Relaxed structures: Pnma YF3(010) on Fm-3m LiBr(110)

3 cells of YF3(010) on 4 of LiBr(110), with [101] along [1-10]; the film is strained by +2.4% and −1.4% in the plane and +0.1% along its normal. The learned potential PET-MAD placed the film on the substrate, for up to three pairs of terminations. DFT then relaxed up to 6 Å on each side of the interface, with the rest of the substrate held and the rest of the film rigid, and the same atoms of each slab alone.

The interface (40 Br, 108 F, 40 Li and 36 Y atoms), relaxed in r2SCAN+rVV10:
224
Lattice="7.6956 0 0 0 10.8832 0 0 0 51.84" pbc="T T F"
Br 1.933 5.436 6.524
Br 5.78 5.436 6.524
Br 1.933 10.878 6.524
Br 5.78 10.878 6.524
Li 1.927 2.721 6.897
Li 5.775 2.721 6.897
Li 1.927 8.163 6.897
Li 5.775 8.163 6.897
Li 0.011 0.007 8.296
Li 3.859 0.007 8.296
Li 0.011 5.448 8.296
Li 3.859 5.448 8.296
Br 0.003 2.724 8.522
Br 3.851 2.724 8.522
Br 0.003 8.165 8.522
Br 3.851 8.165 8.522
Br 1.923 5.437 10.406
Br 5.771 5.437 10.406
Br 1.923 10.878 10.406
Br 5.771 10.878 10.406
Li 1.925 2.723 10.493
Li 5.773 2.723 10.493
Li 1.925 8.165 10.493
Li 5.773 8.165 10.493
Li 0 0 12.316
Li 3.848 0 12.316
Br 0 2.721 12.316
Br 3.848 2.721 12.316
Li 0 5.442 12.316
Li 3.848 5.442 12.316
Br 0 8.162 12.316
Br 3.848 8.162 12.316
Br 1.924 0 14.24
Br 5.772 0 14.24
Li 1.924 2.721 14.24
Li 5.772 2.721 14.24
Br 1.924 5.442 14.24
Br 5.772 5.442 14.24
Li 1.924 8.162 14.24
Li 5.772 8.162 14.24
Li 0 0 16.164
Li 3.848 0 16.164
Br 0 2.721 16.164
Br 3.848 2.721 16.164
Li 0 5.442 16.164
Li 3.848 5.442 16.164
Br 0 8.162 16.164
Br 3.848 8.162 16.164
Br 1.924 0 18.088
Br 5.772 0 18.088
Li 1.924 2.721 18.088
Li 5.772 2.721 18.088
Br 1.924 5.442 18.088
Br 5.772 5.442 18.088
Li 1.924 8.162 18.088
Li 5.772 8.162 18.088
Li 3.824 0.027 19.92
Li 7.682 0.024 19.948
Br 7.693 2.748 20.014
Br 3.851 2.761 20.008
Li 0.006 5.438 19.98
Li 3.847 5.431 19.965
Br 3.856 8.118 19.989
Br 7.694 8.141 20.029
Br 1.946 10.875 21.804
Br 5.675 10.867 21.77
Br 1.96 5.466 21.925
Li 5.786 8.211 21.945
Li 2.107 8.223 22.038
Li 1.829 2.669 22.063
Li 5.65 2.688 22.09
Br 5.798 5.446 22.077
Li 7.56 10.797 23.382
Li 0.107 5.719 23.594
Li 3.76 0.064 23.709
Br 7.541 2.297 23.795
Li 3.78 5.471 23.779
Br 4.058 8.322 23.843
Br 3.677 2.693 23.869
Br 0.24 8.427 23.882
F 0.846 5.874 25.163
F 3.345 0.017 25.537
F 3.735 5.838 25.575
F 5.914 3.88 25.666
F 6.23 10.047 25.722
F 1.459 3.25 26.049
F 0.782 0.502 26.641
F 2.364 8.511 26.62
F 5.892 7.603 26.693
F 5.146 1.419 26.779
Y 4.418 9.377 26.798
Y 2.973 1.813 26.892
Y 7.124 2.422 26.874
Y 1.895 5.47 26.919
Y 0.236 9.116 26.857
Y 5.395 5.4 27.052
F 3.546 3.963 27.191
F 7.546 4.723 27.317
F 0.602 7.146 27.971
F 3.672 6.352 28.149
F 3.204 10.786 28.107
F 6.265 9.795 28.199
F 1.224 2.504 28.308
F 5.719 3.538 28.306
F 6.741 1.375 29.007
F 4.135 8.653 29.008
F 0.981 9.643 28.956
F 3.558 2.236 29.099
F 1.665 5.032 29.122
F 6.057 6.066 29.082
F 4.823 0.204 30.348
Y 5.406 2.71 30.335
F 7.389 3.879 30.344
F 4.024 4.539 30.311
Y 0.257 6.364 30.317
Y 4.351 6.788 30.348
F 2.205 7.527 30.319
F 6.627 8.184 30.333
Y 2.835 10.009 30.307
Y 6.981 10.416 30.318
F 1.437 0.878 30.374
Y 1.851 3.134 30.359
F 6.75 1.416 31.609
F 3.543 2.317 31.611
F 1.62 5.044 31.609
F 6.109 5.945 31.611
F 4.185 8.672 31.609
F 0.978 9.572 31.611
F 1.2 2.618 32.469
F 5.687 3.519 32.471
F 3.765 6.245 32.469
F 0.557 7.147 32.471
F 6.33 9.873 32.469
F 3.122 10.775 32.471
F 0.739 0.402 33.751
F 5.056 1.066 33.75
Y 2.901 1.777 33.751
Y 7.044 2.191 33.75
F 3.304 4.03 33.751
F 7.621 4.694 33.75
Y 5.466 5.405 33.751
Y 1.914 5.819 33.75
F 5.869 7.657 33.751
F 2.491 8.322 33.75
Y 0.335 9.033 33.751
Y 4.479 9.446 33.75
F 1.198 2.616 35.033
F 5.688 3.521 35.032
F 3.764 6.244 35.033
F 0.557 7.148 35.032
F 6.329 9.872 35.033
F 3.122 10.776 35.032
F 6.75 1.417 35.891
F 3.544 2.317 35.891
F 1.619 5.045 35.891
F 6.109 5.944 35.891
F 4.185 8.673 35.891
F 0.979 9.572 35.891
F 4.817 0.24 37.172
F 1.436 0.905 37.17
Y 5.394 2.748 37.171
Y 1.842 3.16 37.171
F 7.383 3.868 37.172
F 4.001 4.533 37.17
Y 0.263 6.376 37.171
Y 4.407 6.788 37.171
F 2.252 7.496 37.172
F 6.567 8.16 37.17
Y 2.829 10.004 37.171
Y 6.972 10.415 37.171
F 6.75 1.416 38.45
F 3.543 2.317 38.452
F 1.62 5.044 38.45
F 6.109 5.945 38.452
F 4.185 8.672 38.45
F 0.978 9.572 38.452
F 1.2 2.618 39.31
F 5.687 3.519 39.312
F 3.765 6.245 39.31
F 0.557 7.147 39.312
F 6.33 9.873 39.31
F 3.122 10.775 39.312
F 0.737 0.401 40.586
F 5.058 1.068 40.587
Y 2.9 1.779 40.6
Y 7.043 2.197 40.599
F 3.302 4.028 40.586
F 7.623 4.696 40.587
Y 5.465 5.407 40.6
Y 1.913 5.825 40.599
F 5.867 7.656 40.586
F 2.493 8.323 40.587
Y 0.335 9.035 40.6
Y 4.478 9.453 40.599
F 1.204 2.595 41.895
F 5.712 3.526 41.898
F 3.769 6.223 41.895
F 0.582 7.154 41.898
F 6.334 9.851 41.895
F 3.147 10.781 41.898
F 6.724 1.374 42.718
F 3.572 2.353 42.72
F 1.594 5.002 42.718
F 6.137 5.981 42.72
F 4.159 8.629 42.718
F 1.007 9.609 42.72
Y 5.38 2.669 44.043
Y 1.903 3.193 44.04
Y 0.25 6.297 44.043
Y 4.468 6.821 44.04
Y 2.815 9.924 44.043
Y 7.033 10.449 44.04
F 4.778 0.155 44.104
F 1.505 0.969 44.105
F 7.343 3.783 44.104
F 4.07 4.597 44.105
F 2.213 7.41 44.104
F 6.635 8.224 44.105
F 6.651 1.366 45.307
F 3.554 2.426 45.305
F 1.52 4.994 45.307
F 6.119 6.054 45.305
F 4.085 8.622 45.307
F 0.989 9.682 45.305

The strained slab of Pnma YF3(010) alone (108 F and 36 Y atoms), relaxed in r2SCAN+rVV10:
144
Lattice="7.6956 0 0 0 10.8832 0 0 0 33.6" pbc="T T F"
F 1.183 2.509 6.982
F 5.784 3.575 6.981
F 3.746 6.136 6.981
F 0.653 7.204 6.982
F 6.312 9.763 6.982
F 3.22 10.831 6.982
F 0.67 0.337 8.172
F 5.097 1.154 8.174
Y 2.833 1.74 8.236
Y 7.059 2.277 8.236
F 3.238 3.965 8.174
F 7.661 4.781 8.175
Y 5.395 5.367 8.236
Y 1.927 5.904 8.236
F 5.799 7.592 8.173
F 2.53 8.409 8.174
Y 0.266 8.996 8.236
Y 4.493 9.531 8.236
F 1.173 2.579 9.558
F 5.715 3.562 9.558
F 3.736 6.207 9.558
F 0.584 7.19 9.558
F 6.302 9.834 9.558
F 3.15 10.818 9.558
F 6.725 1.405 10.367
F 3.541 2.343 10.369
F 1.593 5.033 10.367
F 6.105 5.971 10.368
F 4.16 8.661 10.368
F 0.975 9.599 10.368
F 4.816 0.232 11.677
F 1.446 0.908 11.681
Y 5.391 2.731 11.671
Y 1.847 3.16 11.672
F 7.381 3.859 11.677
F 4.011 4.536 11.68
Y 0.26 6.359 11.671
Y 4.412 6.788 11.672
F 2.25 7.487 11.678
F 6.576 8.164 11.68
Y 2.826 9.987 11.671
Y 6.978 10.416 11.672
F 6.75 1.415 12.949
F 1.619 5.043 12.949
F 4.184 8.671 12.949
F 3.543 2.316 12.952
F 6.108 5.944 12.952
F 0.978 9.572 12.952
F 1.199 2.617 13.81
F 5.687 3.518 13.811
F 3.764 6.245 13.81
F 0.556 7.146 13.811
F 6.33 9.872 13.81
F 3.122 10.774 13.811
F 0.738 0.401 15.091
F 5.056 1.065 15.091
Y 2.9 1.776 15.091
Y 7.044 2.19 15.091
F 3.304 4.029 15.091
F 7.621 4.693 15.091
Y 5.465 5.404 15.091
Y 1.913 5.818 15.091
F 5.869 7.657 15.091
F 2.49 8.321 15.091
Y 0.335 9.032 15.091
Y 4.479 9.445 15.091
F 1.198 2.615 16.373
F 5.687 3.52 16.372
F 3.763 6.243 16.373
F 0.557 7.147 16.372
F 6.328 9.871 16.373
F 3.122 10.775 16.372
F 6.749 1.416 17.231
F 3.543 2.316 17.231
F 1.619 5.044 17.231
F 6.108 5.944 17.231
F 4.184 8.672 17.231
F 0.978 9.571 17.231
F 4.817 0.239 18.512
F 1.436 0.904 18.51
Y 5.393 2.748 18.511
Y 1.841 3.159 18.511
F 7.382 3.867 18.512
F 4.001 4.532 18.51
Y 0.263 6.375 18.511
Y 4.407 6.787 18.511
F 2.252 7.495 18.512
F 6.566 8.159 18.51
Y 2.828 10.003 18.511
Y 6.972 10.414 18.511
F 6.75 1.415 19.791
F 3.543 2.316 19.793
F 1.619 5.043 19.791
F 6.108 5.944 19.793
F 4.184 8.671 19.791
F 0.978 9.572 19.793
F 1.199 2.617 20.651
F 5.687 3.518 20.652
F 3.764 6.245 20.651
F 0.556 7.146 20.652
F 6.33 9.872 20.651
F 3.122 10.774 20.652
F 0.737 0.4 21.927
F 5.057 1.067 21.928
Y 2.899 1.778 21.941
Y 7.043 2.196 21.939
F 3.302 4.027 21.927
F 7.622 4.695 21.928
Y 5.465 5.406 21.941
Y 1.912 5.824 21.939
F 5.867 7.655 21.927
F 2.492 8.323 21.928
Y 0.334 9.034 21.941
Y 4.478 9.452 21.939
F 1.203 2.594 23.235
F 5.712 3.525 23.238
F 3.768 6.222 23.235
F 0.581 7.153 23.238
F 6.333 9.85 23.235
F 3.147 10.781 23.238
F 6.724 1.373 24.058
F 3.571 2.353 24.06
F 1.594 5.001 24.058
F 6.137 5.98 24.06
F 4.159 8.629 24.058
F 1.006 9.608 24.06
F 4.778 0.154 25.444
F 1.504 0.968 25.445
Y 5.38 2.668 25.383
Y 1.903 3.193 25.38
F 7.343 3.782 25.444
F 4.07 4.596 25.445
Y 0.249 6.296 25.383
Y 4.468 6.82 25.38
F 2.212 7.409 25.444
F 6.635 8.223 25.445
Y 2.814 9.924 25.383
Y 7.033 10.448 25.38
F 6.65 1.365 26.648
F 3.553 2.426 26.646
F 1.52 4.993 26.648
F 6.119 6.053 26.646
F 4.085 8.621 26.648
F 0.988 9.681 26.646
